Relaxed structures: GaSb/In0.6875Al0.3125As0.9375Sb0.0625 on GaSb(001)

Each layer is strained to the substrate's lattice, and an alloy is one quasirandom cell.

Bulk In0.6875Al0.3125As0.9375Sb0.0625, strained in its (001) plane (5 Al, 15 As, 11 In and 1 Sb atoms), relaxed in r2SCAN+rVV10:
32
Lattice="8.6394 0 0 0 8.6394 0 0 0 11.6694" pbc="T T T"
In 4.331 4.34 0.643
In 8.625 4.341 0.648
In 0.075 8.62 0.573
Al 4.242 8.624 0.553
As 2.263 0.003 2.044
Sb 6.389 8.63 2.081
As 2.149 4.318 2.156
As 6.49 4.324 2.185
In 2.157 2.129 3.646
In 2.156 6.512 3.635
In 6.492 2.208 3.742
In 6.493 6.426 3.731
As 4.3 2.173 5.191
As 4.309 6.465 5.158
As 0.014 6.576 5.225
As 0.025 2.063 5.257
Al 8.625 8.621 6.646
In 4.325 4.337 6.679
In 8.633 4.336 6.675
In 4.34 8.622 6.653
As 2.06 8.537 8.027
As 2.168 4.423 8.148
As 6.58 8.638 8.113
As 6.467 4.319 8.229
In 2.159 2.137 9.453
Al 6.477 2.127 9.478
Al 2.152 6.503 9.454
Al 6.478 6.512 9.473
As 0.007 6.463 10.733
As 8.546 2.177 10.82
As 4.301 6.575 10.788
As 4.402 2.069 10.873

A superlattice of the two layers (6 Al, 22 As, 24 Ga, 18 In and 26 Sb atoms), relaxed in r2SCAN:
96
Lattice="8.6394 0 0 0 8.6394 0 0 0 35.8499" pbc="T T T"
Ga 0.013 0.003 0.786
Ga 4.316 0.003 0.817
Ga 0.044 4.315 0.798
Ga 4.291 4.315 0.842
Sb 2.156 0.003 2.327
Sb 6.492 0.001 2.307
Sb 6.497 4.318 2.296
Sb 2.155 4.314 2.367
Ga 6.49 2.162 3.823
Ga 2.159 6.489 3.849
Ga 6.489 6.476 3.82
Ga 2.159 2.148 3.857
Sb 4.33 6.481 5.35
Sb 4.331 2.157 5.353
Sb 8.635 2.157 5.361
Sb 8.636 6.482 5.357
Ga 4.322 4.32 6.869
Ga 8.638 4.32 6.871
Ga 4.324 8.638 6.874
Ga 8.636 8.638 6.874
Sb 2.157 -0.001 8.39
Sb 2.158 4.319 8.386
Sb 6.481 4.319 8.389
Sb 6.483 8.638 8.391
Ga 2.152 2.161 9.909
Ga 6.483 2.158 9.904
Ga 2.152 6.477 9.909
Ga 6.483 6.48 9.904
Sb 4.321 2.156 11.412
Sb 8.632 2.164 11.437
Sb 4.322 6.483 11.41
Sb 8.632 6.475 11.436
Ga 4.33 4.32 12.915
Ga 4.317 8.638 12.933
Ga 8.621 4.32 12.969
Ga 8.636 8.638 12.953
Sb 2.182 4.322 14.426
Sb 6.447 4.321 14.49
Sb 2.166 8.636 14.458
Sb 6.466 8.637 14.463
Ga 2.184 2.18 15.949
Ga 6.444 2.145 16.002
Ga 2.183 6.459 15.961
Ga 6.445 6.493 16.009
Sb 0.018 2.19 17.425
Sb 0.015 6.449 17.44
Sb 4.285 2.11 17.537
Sb 4.288 6.528 17.55
In 0.111 0.006 19.106
Al 4.184 0.005 19.134
In 0.001 4.312 19.217
In 4.311 4.313 19.262
As 2.241 0.005 20.645
Sb 6.394 0.018 20.579
As 6.501 4.301 20.745
As 2.133 4.314 20.761
In 2.149 2.13 22.24
In 6.5 6.446 22.24
In 2.147 6.509 22.223
In 6.498 2.191 22.304
As 4.308 2.17 23.749
As 4.329 6.47 23.694
As 0.016 2.06 23.825
As 8.633 6.583 23.774
In 4.334 4.343 25.218
In 8.624 4.342 25.219
In 4.345 8.617 25.198
Al 8.62 8.62 25.196
As 2.059 8.536 26.555
As 6.583 8.638 26.649
As 2.168 4.426 26.675
As 6.468 4.321 26.771
In 2.154 2.136 27.977
Al 6.483 2.124 28.004
Al 2.15 6.507 27.974
Al 6.484 6.516 27.997
As 8.545 2.173 29.348
As 0.009 6.471 29.251
As 4.304 6.584 29.283
As 4.407 2.062 29.378
Al 4.247 8.621 30.722
In 4.338 4.347 30.779
In 8.621 4.349 30.826
In 0.069 8.616 30.775
As 2.276 8.638 32.21
As 2.174 4.322 32.283
As 6.467 4.341 32.335
Sb 6.377 8.613 32.276
In 2.195 2.146 33.772
In 2.196 6.494 33.777
In 6.468 2.229 33.879
In 6.467 6.406 33.929
As 0.038 2.163 35.323
As 0.048 6.475 35.341
As 4.3 2.175 35.376
As 4.289 6.464 35.396
